Relaxed structures from a DFT study of Pb on Si's site in SiC (P63mc)

They can include metastable forms and reference structures, such as a clean host or a free molecule. Learned potentials proposed many of the starting structures, and made any amorphous part.

A periodic cell (C48PbSi47), relaxed in r2SCAN:
96
Lattice="0 0 10.0772 9.2335 5.3309 0 0 10.6619 0" pbc="T T T"
Pb 0.003 0.002 0.019
C 1.537 2.665 1.887
C 4.616 2.665 1.882
C -0.001 5.331 1.882
C 3.077 5.331 1.884
C 6.156 5.33 1.887
C 1.539 7.998 1.887
C 4.616 7.996 1.882
C 7.696 7.996 1.887
C 3.076 10.661 1.887
C 6.155 10.661 1.884
C 7.693 13.329 1.887
C 0 0 2.153
Si 3.076 1.776 2.518
Si 1.538 4.447 2.515
Si 4.611 4.44 2.516
Si 3.08 7.105 2.516
Si 6.154 7.108 2.518
Si 4.619 9.771 2.515
Si 7.693 9.777 2.515
Si 6.15 12.436 2.516
Si 9.232 12.438 2.518
Si 7.672 4.43 2.575
Si 9.232 7.132 2.576
Si 1.558 9.761 2.576
C 3.074 1.775 4.412
C 1.538 4.45 4.405
C 4.61 4.439 4.405
C -0.001 7.112 4.412
C 3.083 7.105 4.405
C 6.158 7.106 4.412
C 4.622 9.769 4.405
C 7.694 9.78 4.405
C 6.148 12.435 4.405
C 7.673 4.431 4.454
C 9.232 7.132 4.455
C 1.558 9.761 4.455
Si 1.543 2.682 5.041
Si 4.614 2.664 5.034
Si 0 5.334 5.034
Si 3.078 5.331 5.03
Si 6.14 5.327 5.041
Si 1.55 7.985 5.042
Si 4.62 7.995 5.034
Si 7.69 8.012 5.042
Si 3.094 10.658 5.041
Si 6.156 10.662 5.03
Si 7.683 13.316 5.041
Si 0 0 5.052
C 1.547 2.684 6.913
C 4.617 2.666 6.923
C 0 5.331 6.923
C 3.079 5.331 6.915
C 6.136 5.329 6.913
C 1.551 7.98 6.913
C 4.617 7.997 6.923
C 7.686 8.015 6.913
C 3.099 10.66 6.913
C 6.156 10.662 6.915
C 7.684 13.311 6.913
C 0 0.001 6.958
Si 1.58 0.912 7.523
Si 0.001 3.554 7.549
Si 6.158 3.555 7.549
Si 7.656 6.243 7.524
Si 0.001 8.84 7.524
Si 3.078 8.886 7.549
Si 3.086 3.563 7.556
Si 1.544 6.209 7.556
Si 4.607 6.223 7.556
Si 6.149 8.894 7.556
Si 7.693 11.54 7.556
Si 4.629 11.553 7.556
C 1.746 1.008 9.371
C 0.001 3.545 9.447
C 6.166 3.56 9.447
C 7.493 6.337 9.372
C 0.001 8.651 9.372
C 3.07 8.89 9.447
C 3.106 3.583 9.451
C 1.551 6.181 9.451
C 4.582 6.231 9.451
C 6.128 8.914 9.451
C 7.687 11.515 9.451
C 4.657 11.56 9.451
Si 1.575 2.707 10.069
Si 4.624 2.67 10.071
Si 0 5.322 10.071
Si 3.078 5.332 10.075
Si 6.104 5.342 10.069
Si 1.556 7.946 10.069
Si 4.609 8.001 10.071
Si 7.659 8.036 10.069
Si 3.132 10.673 10.068
Si 6.156 10.662 10.075
Si 7.679 13.277 10.069

A periodic cell (C48PbSi47, charge +2), relaxed in r2SCAN:
96
Lattice="0 0 10.0772 9.2335 5.3309 0 0 10.6619 0" pbc="T T T"
Si 3.085 5.28 0.012
Si 0.001 5.431 0.012
Si 1.587 7.892 0
Si 4.656 7.964 0.022
Si 6.15 10.604 0.012
Si 7.644 13.216 0
Si 4.575 13.29 0.023
Si 5.991 5.173 0.108
Si 3.213 10.517 0.099
Pb 9.202 15.677 0.211
C 1.522 2.665 1.879
C 3.085 5.317 1.889
C 6.17 5.322 1.922
C 1.541 7.993 1.889
C 4.622 7.987 1.896
C 7.71 7.996 1.876
C 6.143 10.647 1.889
C 3.057 10.654 1.918
C 9.232 10.687 1.89
C 4.609 13.318 1.897
C 7.688 13.322 1.89
C 9.23 15.984 2.259
Si 3.061 1.787 2.529
Si 1.53 4.455 2.519
Si 3.082 7.092 2.528
Si 6.167 7.118 2.528
Si 7.699 9.787 2.518
Si 6.145 12.422 2.528
Si 9.231 12.442 2.538
Si 4.594 4.423 2.556
Si 9.232 7.149 2.59
Si 1.572 9.729 2.629
Si 4.631 9.755 2.552
Si 7.653 15.057 2.635
C 3.067 1.778 4.418
C 4.621 4.44 4.438
C 1.536 4.461 4.4
C 3.088 7.095 4.41
C 6.164 7.109 4.416
C 4.608 9.77 4.436
C 7.693 9.793 4.399
C 6.141 12.426 4.411
C 9.232 12.455 4.418
C 9.231 7.126 4.452
C 1.573 9.747 4.468
C 7.656 15.076 4.473
Si 1.536 2.696 5.026
Si -0.001 5.349 5.028
Si 3.078 5.329 5.042
Si 1.557 7.974 5.047
Si 4.617 7.987 5.043
Si 7.695 8.028 5.024
Si -0.001 10.637 5.003
Si 6.152 10.659 5.042
Si 4.614 13.318 5.045
Si 7.673 13.303 5.048
Si 6.156 5.338 5.071
Si 3.076 10.668 5.069
C 0.001 10.601 6.849
C 1.533 2.712 6.883
C 3.094 5.323 6.931
C 0 5.366 6.911
C 1.564 7.973 6.913
C 4.612 7.993 6.934
C 7.698 8.047 6.882
C 6.137 10.655 6.931
C 4.619 13.325 6.936
C 7.667 13.302 6.914
C 6.186 5.351 6.979
C 3.048 10.681 6.972
Si 1.459 0.931 7.445
Si 7.782 6.266 7.442
Si 3.076 3.546 7.544
Si 0.002 3.614 7.54
Si 1.558 6.211 7.549
Si 3.073 8.885 7.547
Si 6.156 8.877 7.542
Si 7.676 11.539 7.549
Si 9.232 14.144 7.476
Si 6.161 14.214 7.548
Si 4.629 6.217 7.555
Si 4.604 11.548 7.554
C 0.864 1.282 9.17
C 8.409 6.637 9.153
C 9.23 13.842 9.319
C 3.071 3.512 9.447
C 0.008 3.766 9.445
C 1.604 6.186 9.444
C 6.167 8.838 9.444
C 7.63 11.506 9.445
C 4.649 6.196 9.46
C 3.082 8.848 9.452
C 4.572 11.523 9.458
C 6.151 14.172 9.453
Si 1.452 2.799 10.073
Si 7.796 8.132 10.072

A periodic cell (C48PbSi47, charge +1, atomic moments summing to 0.5 μB), relaxed in r2SCAN:
96
Lattice="0 0 10.0772 9.2335 5.3309 0 0 10.6619 0" pbc="T T T"
Si 3.081 5.312 0.017
Si 0.006 5.433 0.011
Si 1.566 7.934 0
Si 4.636 7.977 0.012
Si 3.004 10.616 0.022
Si 6.111 10.59 0
Si 4.575 13.281 0.02
Si 6.01 5.192 0.111
Pb 8.818 15.696 0.187
C 1.519 2.671 1.881
C 3.068 5.318 1.9
C 1.527 7.991 1.887
C 4.61 7.987 1.89
C 7.709 7.977 1.864
C 6.126 10.64 1.879
C 3.023 10.661 1.888
C 9.219 10.683 1.89
C 4.593 13.311 1.905
C 7.67 13.314 1.898
C 6.119 5.296 1.972
C 9.198 5.31 2.228
Si 3.05 1.778 2.526
Si 1.52 4.455 2.522
Si 3.071 7.095 2.525
Si 6.152 7.099 2.523
Si 4.595 9.76 2.519
Si 7.683 9.776 2.504
Si 6.127 12.415 2.528
Si 9.218 12.441 2.536
Si 4.579 4.42 2.575
Si 9.229 7.132 2.579
Si 1.544 9.736 2.583
Si 7.623 15.054 2.669
C 0.001 1.791 4.447
C 3.065 1.776 4.415
C 1.534 4.46 4.406
C 3.084 7.096 4.411
C 6.163 7.106 4.421
C 1.568 9.746 4.437
C 4.606 9.766 4.411
C 7.691 9.789 4.391
C 6.137 12.424 4.414
C 9.227 12.452 4.418
C 4.614 4.437 4.466
C 7.658 15.073 4.502
Si 1.537 2.692 5.027
Si 1.553 7.979 5.039
Si 4.616 7.989 5.04
Si 7.696 8.025 5.021
Si 0.014 10.633 5.005
Si 3.08 10.659 5.043
Si 6.146 10.653 5.034
Si 9.231 10.677 5.028
Si 3.077 5.33 5.055
Si 6.16 5.34 5.101
Si 4.609 13.317 5.055
Si 7.671 13.297 5.061
C 0.055 10.601 6.849
C 1.545 2.71 6.887
C 3.104 5.332 6.939
C 0.009 5.367 6.911
C 1.566 7.976 6.908
C 4.618 7.992 6.933
C 7.71 8.053 6.878
C 3.082 10.669 6.929
C 6.144 10.651 6.927
C 4.624 13.326 6.939
C 7.672 13.299 6.923
C 6.225 5.362 7.025
Si 1.532 0.925 7.443
Si 0.02 3.613 7.542
Si 7.87 6.288 7.463
Si 0.007 8.814 7.492
Si 3.076 8.886 7.547
Si 6.164 8.871 7.539
Si 3.089 3.557 7.554
Si 1.563 6.22 7.558
Si 4.644 6.223 7.582
Si 4.609 11.545 7.556
Si 7.681 11.532 7.552
Si 6.165 14.209 7.576
C 8.727 6.717 9.096
C 1.179 1.175 9.245
C 9.208 13.861 9.336
C 0.066 3.769 9.443
C 6.191 8.809 9.437
C 3.059 8.879 9.447
C 7.618 11.474 9.446
C 3.098 3.554 9.453
C 1.585 6.217 9.451
C 4.614 6.208 9.476
C 4.526 11.509 9.455
C 6.12 14.131 9.471
Si 1.521 2.805 10.07
Si 7.864 8.114 10.056
Si 7.621 13.179 10.073

A periodic cell (C48PbSi47), relaxed in r2SCAN:
96
Lattice="0 0 10.0772 9.2335 5.3309 0 0 10.6619 0" pbc="T T T"
Si 0 5.326 0.001
Si 6.159 5.333 0.001
Si 3.074 10.664 0.001
C 1.745 2.784 1.804
C 7.489 8.113 1.803
C 9.232 15.756 1.803
C 6.165 5.336 1.891
C 3.107 5.358 1.885
C 1.546 7.954 1.885
C 4.579 8.01 1.885
C 9.232 10.648 1.891
C 3.066 10.668 1.891
C 6.123 10.688 1.885
C 4.656 13.339 1.885
C 7.687 13.288 1.885
Pb 0 1.777 2.525
Si 4.625 4.447 2.516
Si 1.579 4.479 2.511
Si 3.076 7.107 2.514
Si 6.102 7.124 2.511
Si 1.548 9.718 2.51
Si 4.603 9.779 2.516
Si 7.651 9.809 2.51
Si 6.154 12.438 2.514
Si 9.232 12.424 2.516
Si 3.13 12.456 2.511
Si 7.682 15.049 2.511
C 3.076 1.782 4.412
C 1.542 4.438 4.412
C 4.619 4.444 4.41
C -0.001 7.103 4.41
C 3.077 7.108 4.407
C 6.155 7.113 4.411
C 1.532 9.771 4.411
C 4.611 9.775 4.41
C 7.689 9.768 4.411
C 6.155 12.438 4.407
C 7.699 15.101 4.411
C 9.232 7.107 4.67
Si -0.001 5.326 5.034
Si 3.083 5.334 5.035
Si 6.159 5.332 5.033
Si 1.539 7.99 5.035
Si 4.611 7.999 5.035
Si 3.074 10.664 5.034
Si 6.15 10.665 5.035
Si 4.622 13.329 5.035
Si 7.694 13.32 5.035
Si 1.56 2.677 5.096
Si 7.673 8.008 5.096
Si -0.001 10.637 5.096
C 0 5.326 6.923
C 3.084 5.335 6.919
C 6.159 5.332 6.923
C 1.54 7.988 6.918
C 4.609 8 6.918
C 3.074 10.664 6.923
C 6.149 10.666 6.918
C 4.624 13.33 6.918
C 7.694 13.319 6.919
C 1.56 2.678 6.968
C 7.673 8.008 6.968
C 0 10.637 6.967
Si 0 3.557 7.57
Si 3.103 3.568 7.56
Si 1.543 6.213 7.553
Si 4.621 6.225 7.553
Si 7.692 6.217 7.57
Si 0.001 8.857 7.559
Si 3.071 8.885 7.553
Si 6.132 8.899 7.559
Si 1.542 11.549 7.571
Si 7.692 11.544 7.553
Si 4.614 11.556 7.553
Si 6.164 14.215 7.553
C 3.113 3.574 9.43
C 1.544 6.209 9.448
C 4.625 6.228 9.448
C 0.002 8.846 9.43
C 3.068 8.887 9.448
C 6.123 8.905 9.429
C 7.691 11.54 9.448
C 4.611 11.559 9.448
C 6.168 14.218 9.448
C 1.538 0.89 9.462
C 0.001 3.552 9.462
C 7.697 6.22 9.462
Si 1.579 2.688 10.039
Si 7.655 8.018 10.04
Si 0 10.616 10.039
Si 4.63 2.673 10.074
Si 3.091 5.338 10.074
Si 1.538 7.981 10.074
Si 4.605 8.004 10.074
Si 6.142 10.668 10.074
Si 7.696 13.313 10.074

A periodic cell (C48PbSi47, charge +2), relaxed in r2SCAN:
96
Lattice="0 0 10.0772 9.2335 5.3309 0 0 10.6619 0" pbc="T T T"
C 1.538 1.887 1.609
C 0.67 11.04 1.608
C 7.373 8.18 1.775
C 4.585 2.682 1.89
C 3.042 5.311 1.888
C 6.13 5.352 1.894
C 1.511 8.015 1.886
C 4.551 7.962 1.882
C 3.249 10.566 1.87
C 6.157 10.739 1.88
C 9.206 10.674 1.894
C 7.696 13.366 1.886
Si 4.573 4.431 2.544
Si 3.034 7.132 2.537
Si 6.039 7.127 2.529
Si 4.695 9.729 2.522
Si 1.692 9.783 2.508
Si 7.618 9.866 2.528
Si 3.147 12.303 2.509
Si 6.119 12.472 2.536
Si 9.222 12.485 2.543
Si 7.506 4.384 2.614
Si 1.498 4.652 2.62
Pb 8.967 7.273 2.738
C 3.07 1.775 4.399
C 1.527 4.445 4.435
C 4.609 4.451 4.426
C 7.689 4.454 4.434
C 3.065 7.111 4.422
C 6.152 7.118 4.427
C 1.539 9.782 4.397
C 4.636 9.764 4.405
C 7.685 9.771 4.426
C 9.223 12.444 4.425
C 6.147 12.451 4.422
C 9.217 7.117 4.787
Si 4.608 2.671 5.05
Si 1.532 8.004 5.049
Si 3.098 10.652 5.018
Si 1.577 2.676 5.111
Si 3.088 5.345 5.066
Si 6.137 5.353 5.068
Si 4.607 8.003 5.052
Si 0.01 10.625 5.108
Si 6.146 10.67 5.052
Si 9.205 10.67 5.068
Si 7.688 13.315 5.065
Si 7.637 8.03 5.176
C 4.613 2.675 6.93
C 3.076 5.335 6.942
C 6.155 5.335 6.942
C 1.53 7.997 6.929
C 4.608 7.993 6.928
C 3.109 10.645 6.876
C 6.155 10.675 6.928
C 9.231 10.662 6.942
C 7.691 13.33 6.941
C 1.561 2.687 6.956
C 7.657 8.02 7.016
C 9.227 15.965 6.954
Si 3.074 8.881 7.544
Si 1.579 11.529 7.463
Si 4.62 11.559 7.545
Si -0.001 3.559 7.579
Si 3.09 3.563 7.579
Si 6.152 3.555 7.564
Si 1.538 6.225 7.564
Si 4.615 6.225 7.569
Si 7.691 6.22 7.578
Si 0 8.873 7.577
Si 6.114 8.911 7.578
Si 7.691 11.552 7.569
C 1.619 11.506 9.267
C 3.073 8.87 9.435
C 6.103 8.918 9.443
C 4.63 11.566 9.436
C 0.001 3.541 9.478
C 3.07 3.55 9.476
C 6.153 3.558 9.46
C 1.536 6.223 9.459
C 4.617 6.21 9.464
C 7.709 6.228 9.476
C 0.001 8.896 9.473
C 7.706 11.558 9.463
Si 0.092 10.71 9.947
Si 1.543 2.561 9.95
Si 7.635 8.032 10.02
Si 3.121 10.639 10.038
Si 4.611 2.667 10.074
Si 0.006 5.329 10.068
Si 3.063 5.325 10.066
Si 6.161 5.329 10.069
Si 1.536 8.003 10.071
Si 4.593 7.989 10.07
Si 6.152 10.689 10.07
Si 7.694 13.344 10.065

A periodic cell (C92PbSi91), relaxed in r2SCAN:
184
Lattice="1.5389 7.9964 10.0772 10.7724 7.9964 0 -9.2335 10.6619 0" pbc="T T T"
Si -0.001 5.327 0.005
Si 3.09 5.338 -0.001
Si 6.16 5.334 0.007
Si -4.621 7.997 0.005
Si -1.543 7.99 0.012
Si 1.539 7.989 0.012
Si 4.619 7.999 0.005
Si 7.696 7.995 0.003
Si -6.156 10.661 0.006
Si -3.081 10.657 0.011
Si -0.004 10.652 0.013
Si 3.072 10.656 0.009
Si -4.606 13.329 0.005
Si -1.539 13.32 0.012
Si 1.54 13.319 0.009
Si 4.616 13.322 0.007
Si -0.001 15.977 0.001
Si 3.081 15.979 0.003
C 1.757 2.79 1.802
C 9.014 10.786 1.8
C 1.539 18.402 1.801
C 0 5.324 1.896
C 3.109 5.367 1.889
C -4.627 8.003 1.893
C -1.543 7.993 1.899
C 1.54 7.992 1.899
C 4.624 8.007 1.894
C 7.702 7.996 1.894
C -6.164 10.665 1.897
C -3.082 10.654 1.898
C -0.005 10.654 1.9
C 3.062 10.657 1.896
C 6.11 10.665 1.889
C -4.57 13.331 1.893
C -1.531 13.311 1.898
C 1.541 13.314 1.896
C 4.616 13.314 1.894
C 7.664 13.364 1.889
C -0.016 15.945 1.89
C 3.094 15.947 1.891
C -3.068 15.996 1.894
Si -1.584 4.486 2.515
Si 1.584 4.487 2.517
Si -3.092 7.124 2.524
Si -0.001 7.104 2.526
Si 3.092 7.123 2.525
Si 6.159 7.11 2.525
Si -4.625 9.773 2.524
Si -1.543 9.768 2.527
Si 1.531 9.768 2.527
Si 4.597 9.777 2.523
Si 7.633 9.784 2.515
Pb 10.772 9.77 2.528
Si -3.059 12.431 2.525
Si 0.004 12.43 2.526
Si 3.076 12.431 2.526
Si 6.147 12.439 2.523
Si -6.096 12.453 2.519
Si -4.601 15.11 2.523
Si -1.544 15.082 2.524
Si 1.539 15.085 2.525
Si 4.622 15.084 2.523
Si -0.017 17.705 2.518
Si 3.095 17.706 2.519
C 1.542 4.435 4.417
C -0.002 7.103 4.419
C 3.08 7.106 4.419
C -4.622 9.771 4.416
C -1.541 9.769 4.42
C 1.537 9.769 4.421
C 4.614 9.772 4.418
C 7.696 9.774 4.415
C -6.158 12.44 4.419
C -3.076 12.435 4.419
C 0 12.434 4.421
C 3.077 12.435 4.42
C 6.154 12.437 4.418
C 9.228 12.431 4.415
C -4.612 15.102 4.417
C -1.539 15.101 4.418
C 1.538 15.097 4.421
C 4.616 15.101 4.417
C 7.69 15.104 4.419
C -3.077 17.769 4.419
C 0.004 17.765 4.419
C 3.071 17.766 4.419
C 1.539 20.431 4.687
Si -0.003 5.323 5.035
Si -1.541 7.993 5.043
Si 1.538 7.991 5.042
Si 4.618 7.995 5.044
Si -3.083 10.657 5.038
Si -0.002 10.657 5.044
Si 3.076 10.659 5.044
Si 6.156 10.66 5.041
Si -4.614 13.326 5.043
Si -1.539 13.326 5.041
Si 1.538 13.322 5.045
Si 4.615 13.327 5.04
Si 7.69 13.326 5.044
Si -6.15 15.989 5.04
Si -3.076 15.992 5.042
Si 0 15.986 5.046
Si 3.075 15.986 5.046
Si 6.152 15.992 5.043
Si -1.537 18.657 5.041
Si 4.612 18.656 5.041
Si 9.21 10.671 5.105
Si 1.537 18.628 5.108
Si 3.1 21.333 5.106
C 1.54 7.989 6.93
C -3.085 10.658 6.921
C -0.005 10.66 6.932
C 3.079 10.66 6.931
C 6.16 10.66 6.927
C -4.614 13.325 6.932
C -1.541 13.329 6.924
C 1.538 13.322 6.933
C 4.619 13.329 6.924
C 7.693 13.327 6.933
C 10.769 13.318 6.921
C -6.148 15.986 6.925
C -3.078 15.993 6.931
C 0 15.986 6.936
C 3.076 15.986 6.936
C 6.154 15.994 6.931
C 9.234 15.991 6.93
C -4.616 18.658 6.931
C -1.54 18.656 6.932
C 4.613 18.655 6.931
C 1.537 18.632 6.979
C -0.018 21.329 6.976
C 3.096 21.329 6.977
Si -1.554 11.554 7.545
Si 4.628 11.555 7.546
Si -7.693 16.863 7.544
Si -0.001 8.881 7.561
Si 3.079 8.882 7.562
Si 1.538 11.547 7.563
Si 7.687 11.555 7.582
Si -3.078 14.216 7.56
Si -0.002 14.21 7.563
Si 3.079 14.209 7.563
Si 6.157 14.219 7.56
Si 9.235 14.213 7.559
Si -4.617 16.882 7.561
Si -1.539 16.878 7.564
Si 1.537 16.863 7.586
Si 4.614 16.878 7.564
Si 7.694 16.881 7.56
Si -3.078 19.547 7.563
Si -0.005 19.539 7.58
Si 3.079 19.539 7.579
Si 6.152 19.543 7.56
Si 1.539 22.21 7.576
Si 4.629 22.212 7.58
C -1.571 11.566 9.422
C 4.647 11.566 9.423
C 3.079 24.839 9.421
C 3.077 8.883 9.459
C 1.538 11.547 9.46
C -3.085 14.219 9.454
C -0.003 14.212 9.458
C 3.08 14.211 9.458
C 6.163 14.222 9.454
C 9.238 14.213 9.455
C -4.619 16.88 9.456
C -1.54 16.878 9.459
C 1.537 16.867 9.473
C 4.614 16.877 9.459
C 7.695 16.882 9.454
C 10.774 16.879 9.457
C -3.077 19.547 9.459
C -0.003 19.539 9.469
C 3.074 19.537 9.468
C 6.145 19.544 9.454
C -1.535 22.216 9.468
C 1.538 22.201 9.464
C 4.622 22.204 9.466
Si -0.042 10.683 10.035
Si 3.118 10.683 10.036
Si 3.078 26.605 10.035
Si -1.55 13.334 10.076
Si 7.681 18.659 10.075

A periodic cell (C48PbSi47), relaxed in HSE06:
96
Lattice="0 0 10.0772 9.2335 5.3309 0 0 10.6619 0" pbc="T T T"
Si 0 5.327 -0.001
Si 6.16 5.333 -0.001
Si 3.074 10.663 0
C 1.75 2.787 1.802
C 7.485 8.116 1.801
C 9.232 15.75 1.802
C 6.168 5.339 1.889
C 3.111 5.358 1.883
C 1.544 7.95 1.883
C 4.576 8.013 1.883
C 9.231 10.644 1.889
C 3.062 10.668 1.889
C 6.118 10.689 1.884
C 4.657 13.342 1.883
C 7.688 13.284 1.883
Pb 0 1.777 2.522
Si 1.582 4.484 2.512
Si 4.63 4.45 2.518
Si 3.076 7.107 2.518
Si 6.096 7.125 2.512
Si 1.55 9.712 2.512
Si 4.598 9.782 2.518
Si 7.647 9.814 2.512
Si 6.153 12.438 2.518
Si 9.231 12.419 2.518
Si 3.135 12.455 2.512
Si 7.679 15.044 2.512
C 3.074 1.782 4.412
C 1.542 4.437 4.412
C 4.62 4.444 4.412
C 3.077 7.107 4.411
C 6.158 7.113 4.412
C 1.531 9.772 4.412
C 4.611 9.775 4.412
C 7.69 9.768 4.412
C 6.155 12.438 4.411
C 9.232 12.432 4.412
C 7.7 15.104 4.411
C 0 1.776 4.672
Si 4.62 2.668 5.034
Si 0 5.325 5.033
Si 3.082 5.332 5.034
Si 6.16 5.333 5.033
Si 1.538 7.991 5.034
Si 4.613 7.999 5.034
Si 3.072 10.664 5.033
Si 6.151 10.663 5.034
Si 7.695 13.322 5.034
Si 1.562 2.679 5.1
Si 7.672 8.009 5.099
Si 0 10.635 5.1
C 0 5.327 6.923
C 3.084 5.337 6.918
C 6.159 5.333 6.923
C 1.541 7.987 6.918
C 4.609 7.998 6.918
C 3.074 10.663 6.923
C 6.149 10.668 6.918
C 4.625 13.329 6.919
C 7.692 13.319 6.918
C 1.56 2.677 6.972
C 7.674 8.009 6.971
C 0 10.637 6.972
Si 0.001 3.558 7.571
Si 3.104 3.568 7.558
Si 1.543 6.213 7.553
Si 4.621 6.225 7.553
Si 7.692 6.218 7.571
Si 0.001 8.855 7.558
Si 3.072 8.884 7.553
Si 6.131 8.899 7.558
Si 1.543 11.548 7.571
Si 7.692 11.544 7.553
Si 4.613 11.555 7.553
Si 6.163 14.216 7.553
C 3.115 3.575 9.43
C 1.544 6.207 9.447
C 4.627 6.23 9.448
C 0.001 8.843 9.43
C 3.066 8.887 9.448
C 6.121 8.907 9.43
C 7.691 11.539 9.448
C 4.609 11.56 9.448
C 6.169 14.219 9.448
C 1.538 0.889 9.463
C 0.002 3.552 9.463
C 7.698 6.221 9.463
Si 1.581 2.689 10.035
Si 7.654 8.02 10.035
Si 0 10.614 10.035
Si 3.093 5.34 10.072
Si 1.539 7.978 10.072
Si 4.602 8.005 10.072
Si 6.14 10.671 10.073
Si 4.632 13.335 10.072
Si 7.694 13.311 10.072

A periodic cell (C48PbSi47, charge +2), relaxed in HSE06:
96
Lattice="0 0 10.0772 9.2335 5.3309 0 0 10.6619 0" pbc="T T T"
C 0.661 0.381 1.611
C 1.532 1.897 1.613
C 7.379 8.176 1.777
C 4.585 2.681 1.891
C 3.041 5.309 1.887
C 6.133 5.348 1.893
C 1.51 8.017 1.889
C 4.551 7.957 1.884
C 3.249 10.566 1.876
C 6.161 10.74 1.882
C 9.21 10.673 1.893
C 7.697 13.367 1.887
Si 4.573 4.431 2.543
Si 3.031 7.131 2.536
Si 6.043 7.124 2.528
Si 4.701 9.725 2.52
Si 1.688 9.787 2.508
Si 7.623 9.862 2.528
Si 3.142 12.306 2.509
Si 6.119 12.473 2.535
Si 9.222 12.484 2.543
Si 7.506 4.38 2.613
Si 1.5 4.651 2.618
Pb 8.968 7.269 2.733
C 3.07 1.774 4.4
C 1.527 4.446 4.432
C 4.608 4.449 4.425
C 7.688 4.453 4.431
C 3.066 7.11 4.421
C 6.155 7.116 4.426
C 1.54 9.783 4.399
C 4.64 9.761 4.403
C 7.688 9.77 4.425
C 6.149 12.45 4.42
C 9.224 12.445 4.424
C 9.215 7.119 4.779
Si 4.609 2.669 5.049
Si 1.534 8.004 5.048
Si 3.102 10.65 5.017
Si 1.576 2.677 5.106
Si 3.087 5.345 5.066
Si 6.136 5.351 5.067
Si 4.609 8.001 5.052
Si 0.01 10.626 5.104
Si 6.149 10.669 5.052
Si 9.207 10.671 5.067
Si 7.688 13.315 5.066
Si 7.637 8.03 5.176
C 4.613 2.674 6.93
C 3.076 5.334 6.942
C 6.156 5.335 6.942
C 1.531 7.997 6.929
C 4.606 7.993 6.928
C 3.109 10.646 6.876
C 6.154 10.675 6.928
C 9.231 10.662 6.942
C 7.692 13.33 6.942
C 1.563 2.689 6.953
C 7.654 8.022 7.018
C 9.227 15.962 6.951
Si 3.073 8.883 7.548
Si 1.577 11.531 7.459
Si 4.618 11.559 7.548
Si -0.001 3.558 7.577
Si 3.091 3.563 7.581
Si 6.152 3.555 7.564
Si 1.538 6.225 7.564
Si 4.615 6.225 7.569
Si 7.693 6.221 7.576
Si 0 8.873 7.58
Si 6.111 8.913 7.581
Si 7.691 11.552 7.569
C 1.616 11.508 9.266
C 3.073 8.873 9.439
C 6.104 8.917 9.445
C 4.627 11.565 9.439
C 0.001 3.543 9.475
C 3.07 3.553 9.477
C 6.151 3.556 9.461
C 1.536 6.226 9.46
C 4.617 6.212 9.465
C 7.707 6.227 9.473
C 7.704 11.557 9.464
C 9.232 14.226 9.475
Si 0.091 10.71 9.947
Si 1.542 2.563 9.95
Si 7.637 8.03 10.018
Si 3.115 10.643 10.045
Si 4.609 2.667 10.075
Si 0.007 5.329 10.066
Si 3.063 5.327 10.064
Si 6.161 5.329 10.067
Si 1.535 8.005 10.073
Si 4.593 7.991 10.072
Si 6.15 10.687 10.072
Si 7.693 13.343 10.064

A periodic cell (C48PbSi47), relaxed in DD-RSH-CAM:
96
Lattice="0 0 10.0772 9.2335 5.3309 0 0 10.6619 0" pbc="T T T"
Si 0 5.327 -0.001
Si 6.16 5.333 -0.001
Si 3.074 10.663 -0.001
C 1.757 2.791 1.799
C 7.478 8.12 1.799
C 9.232 15.743 1.799
C 6.168 5.339 1.889
C 3.111 5.359 1.883
C 1.544 7.949 1.883
C 4.575 8.013 1.883
C 9.231 10.644 1.889
C 3.062 10.669 1.889
C 6.117 10.689 1.884
C 4.658 13.342 1.883
C 7.688 13.284 1.883
Pb 0 1.777 2.522
Si 1.582 4.484 2.512
Si 4.63 4.45 2.518
Si 3.076 7.107 2.518
Si 6.095 7.125 2.512
Si 1.55 9.711 2.512
Si 4.597 9.782 2.518
Si 7.646 9.814 2.512
Si 6.153 12.438 2.518
Si 9.231 12.418 2.518
Si 3.136 12.455 2.512
Si 7.678 15.043 2.512
C 3.074 1.782 4.412
C 1.542 4.437 4.412
C 4.62 4.444 4.412
C 3.077 7.107 4.411
C 6.158 7.113 4.412
C 1.531 9.772 4.412
C 4.611 9.775 4.413
C 7.69 9.768 4.412
C 6.155 12.438 4.411
C 9.232 12.432 4.412
C 7.7 15.104 4.412
C -0.001 1.776 4.681
Si 4.62 2.668 5.034
Si 0 5.325 5.033
Si 3.082 5.332 5.034
Si 6.16 5.333 5.033
Si 1.538 7.991 5.034
Si 4.613 7.999 5.034
Si 3.072 10.664 5.033
Si 6.151 10.663 5.034
Si 7.695 13.322 5.034
Si 1.563 2.679 5.101
Si 7.671 8.01 5.1
Si 0 10.634 5.101
C 0 5.327 6.923
C 3.085 5.337 6.918
C 6.159 5.333 6.923
C 1.541 7.987 6.918
C 4.609 7.998 6.918
C 3.074 10.663 6.923
C 6.149 10.668 6.918
C 4.625 13.329 6.918
C 7.692 13.319 6.918
C 1.561 2.677 6.972
C 7.673 8.009 6.972
C 0 10.636 6.972
Si 0.001 3.558 7.571
Si 3.104 3.568 7.558
Si 1.543 6.213 7.553
Si 4.621 6.225 7.553
Si 7.692 6.218 7.571
Si 0.001 8.855 7.558
Si 3.072 8.884 7.553
Si 6.131 8.9 7.558
Si 1.544 11.548 7.571
Si 7.692 11.544 7.553
Si 4.613 11.555 7.553
Si 6.163 14.216 7.553
C 3.116 3.575 9.43
C 1.544 6.207 9.448
C 4.627 6.23 9.448
C 0.001 8.843 9.429
C 3.066 8.887 9.448
C 6.12 8.907 9.429
C 7.691 11.539 9.448
C 4.609 11.56 9.448
C 6.17 14.219 9.448
C 1.538 0.889 9.463
C 0.002 3.553 9.463
C 7.698 6.221 9.463
Si 1.582 2.689 10.034
Si 7.654 8.021 10.034
Si 0 10.614 10.034
Si 3.093 5.34 10.072
Si 1.539 7.978 10.072
Si 4.602 8.005 10.072
Si 6.14 10.671 10.072
Si 4.632 13.335 10.072
Si 7.694 13.31 10.072
